Relaxed structures from a DFT study of a free-standing 3.98 nm thick (110) film of Ta (Im-3m); 17 atomic layers

They can include metastable forms, forms that only their symmetry keeps from distorting, and reference structures, such as a clean host or a free molecule. Many lattices were held, and may come from another functional.

A film (17 Ta atoms), relaxed in PBEsol:
17
Lattice="2.8655 0 0 -0.9551 2.7016 0 0 0 52.4" pbc="T T F"
Ta 0 0 7.857
Ta 0.955 1.351 10.052
Ta 0 0 12.359
Ta 0.955 1.351 14.661
Ta 0 0 16.968
Ta 0.955 1.351 19.273
Ta 0 0 21.582
Ta 0.955 1.351 23.892
Ta 0 0 26.2
Ta 0.955 1.351 28.508
Ta 0 0 30.818
Ta 0.955 1.351 33.127
Ta 0 0 35.432
Ta 0.955 1.351 37.739
Ta 0 0 40.041
Ta 0.955 1.351 42.348
Ta 0 0 44.543

A film (17 Ta atoms), relaxed in r2SCAN:
17
Lattice="2.8655 0 0 -0.9551 2.7016 0 0 0 52.4" pbc="T T F"
Ta 0 0 7.598
Ta 0.955 1.351 9.829
Ta 0 0 12.169
Ta 0.955 1.351 14.507
Ta 0 0 16.849
Ta 0.955 1.351 19.185
Ta 0 0 21.525
Ta 0.955 1.351 23.86
Ta 0 0 26.2
Ta 0.955 1.351 28.54
Ta 0 0 30.875
Ta 0.955 1.351 33.215
Ta 0 0 35.551
Ta 0.955 1.351 37.893
Ta 0 0 40.231
Ta 0.955 1.351 42.571
Ta 0 0 44.802
